Relaxed crystal structures

AlB4O6N (F-43m), relaxed in r2SCAN:
{"group": "F-43m", "cell": {"a": 7.12}, "sites": [["Al", "4d", 0.75, 0.75, 0.75], ["B", "16e", 0.1279, 0.1279, 0.1279], ["O", "24g", 0.0129, 0.25, 0.25], ["N", "4a", 0, 0, 0]]}

SiB4CO6 (F-43m), relaxed in r2SCAN:
{"group": "F-43m", "cell": {"a": 7.087}, "sites": [["Si", "4d", 0.75, 0.75, 0.75], ["B", "16e", 0.1238, 0.1238, 0.1238], ["O", "24g", 0.0074, 0.25, 0.25], ["C", "4a", 0, 0, 0]]}

TiB4CO6 (F-43m), relaxed in r2SCAN:
{"group": "F-43m", "cell": {"a": 7.32}, "sites": [["Ti", "4d", 0.75, 0.75, 0.75], ["B", "16e", 0.1258, 0.1258, 0.1258], ["O", "24g", 0.018, 0.25, 0.25], ["C", "4a", 0, 0, 0]]}

SiB4CO6 (P63mc), relaxed in r2SCAN:
{"group": "P6_3mc", "cell": {"a": 5.006, "c": 8.192}, "sites": [["Si", "2b", "1/3", "2/3", 0.123], ["B", "2a", 0, 0, 0.1882], ["B", "6c", 0.8337, 0.1663, 0.9384], ["O", "6c", 0.165, 0.835, 0.253], ["O", "6c", 0.5051, 0.4949, 0.9949], ["C", "2a", 0, 0, 0.0015]]}

SiB4O5N2 (Imm2), relaxed in r2SCAN:
{"group": "Imm2", "cell": {"a": 4.953, "b": 4.986, "c": 7.106}, "sites": [["N", "2a", 0, 0, 0], ["B", "4d", 0, 0.2596, 0.118], ["B", "4c", 0.2512, 0, 0.8741], ["Si", "2b", 0, 0.5, 0.7636], ["N", "2b", 0, 0.5, 0.0054], ["O", "2b", 0, 0.5, 0.4944], ["O", "8e", 0.2572, 0.7576, 0.7513]]}

BeB4O4N2 (C222), relaxed in r2SCAN:
{"group": "C222", "cell": {"a": 11.254, "b": 3.56, "c": 3.562}, "sites": [["Be", "2a", 0, 0, 0], ["O", "8l", 0.0961, 0.2431, 0.2421], ["B", "4e", 0.1695, 0.5, 0], ["B", "4f", 0.1691, 0, 0.5], ["N", "4k", 0.25, 0.25, 0.7458]]}

GaB4O6N (P63mc), relaxed in r2SCAN:
{"group": "P6_3mc", "cell": {"a": 5.096, "c": 8.338}, "sites": [["Ga", "2b", "1/3", "2/3", 0.122], ["B", "2a", 0, 0, 0.1938], ["B", "6c", 0.8313, 0.1687, 0.9344], ["O", "6c", 0.1547, 0.8453, 0.2582], ["O", "6c", 0.5112, 0.4888, 0.9852], ["N", "2a", 0, 0, 0.0061]]}

AlB4O6N (P63mc), relaxed in r2SCAN:
{"group": "P6_3mc", "cell": {"a": 5.033, "c": 16.46}, "sites": [["N", "2b", "1/3", "2/3", 0], ["B", "2b", "1/3", "2/3", 0.0939], ["B", "6c", 0.1645, 0.8355, 0.965], ["O", "6c", 0.8419, 0.1581, 0.992], ["O", "6c", 0.4919, 0.5081, 0.1257], ["Al", "2b", "1/3", "2/3", 0.5591], ["N", "2b", "1/3", "2/3", 0.7475], ["B", "2b", "1/3", "2/3", 0.8436], ["B", "6c", 0.4964, 0.5036, 0.2154], ["O", "6c", 0.1753, 0.8247, 0.244], ["O", "6c", 0.8242, 0.1758, 0.3755], ["Al", "2a", 0, 0, 0.3094]]}

AlB4O6N (P-6), relaxed in r2SCAN:
{"group": "P-6", "cell": {"a": 4.943, "c": 5.763}, "sites": [["Al", "1a", 0, 0, 0], ["B", "1c", "1/3", "2/3", 0], ["B", "3k", 0.5024, 0.0088, 0.5], ["O", "3j", 0.0774, 0.3739, 0], ["O", "3k", 0.3485, 0.1764, 0.5], ["N", "1d", "1/3", "2/3", 0.5]]}
